Relaxed point defects in LaYO2 (R-3m)

Each is one defect in a periodic cell, named by the atoms that it adds and removes. Nearby atoms may have rearranged, and its site needn't be the most stable one. Unless it was free, the lattice is the bulk crystal's, which may come from another functional.

One O vacancy (La12O23Y12), relaxed in r2SCAN:
47
Lattice="-7.7142 2.2269 -6.5003 -1.9285 -7.7941 -6.5003 9.6427 -21.1555 13.0006" pbc="T T T"
Y -7.728 -6.668 -9.743
O -5.773 -10.014 -7.601
O -3.844 -6.69 -7.589
O -5.754 -3.322 -7.593
O -7.716 0.016 -7.589
La -3.854 -11.141 -6.518
La -5.79 -7.788 -6.518
La -1.96 -7.813 -6.463
O -5.751 -5.546 -5.472
O -3.88 -8.921 -5.431
Y -1.937 -18.885 -3.285
Y -1.952 -12.289 -3.3
Y -3.859 -8.909 -3.257
Y -3.847 -2.221 -3.271
Y -1.925 -5.585 -3.243
O 0.024 -22.27 -1.105
O -0.021 -15.6 -1.106
O -1.949 -12.26 -1.106
O -0.055 -8.873 -1.051
O -1.927 -5.632 -1.051
La 1.841 -16.651 -0.081
La -1.928 -10.122 -0.081
La 0.101 -6.622 -0.081
La 0.01 -20.036 -0.025
La 0.007 -13.358 -0.04
O 1.929 -21.172 1.047
O -0.014 -17.806 1.047
O 1.901 -14.463 1.03
O -0.003 -11.164 1.03
O 0.036 -4.435 1.028
Y 3.883 -24.481 3.226
Y 1.947 -21.118 3.232
Y 1.962 -14.504 3.215
Y 1.881 -7.793 3.2
Y 3.853 -17.818 3.384
O 5.797 -21.134 5.396
O 3.841 -17.825 5.439
O 3.912 -11.103 5.437
La 5.82 -25.607 6.476
La 3.877 -22.241 6.476
La 5.783 -18.94 6.533
La 3.846 -15.585 6.533
O 7.712 -26.721 7.587
O 5.808 -23.369 7.552
O 3.858 -20.045 7.587
O 5.795 -16.696 7.562
Y 7.755 -20.045 9.733
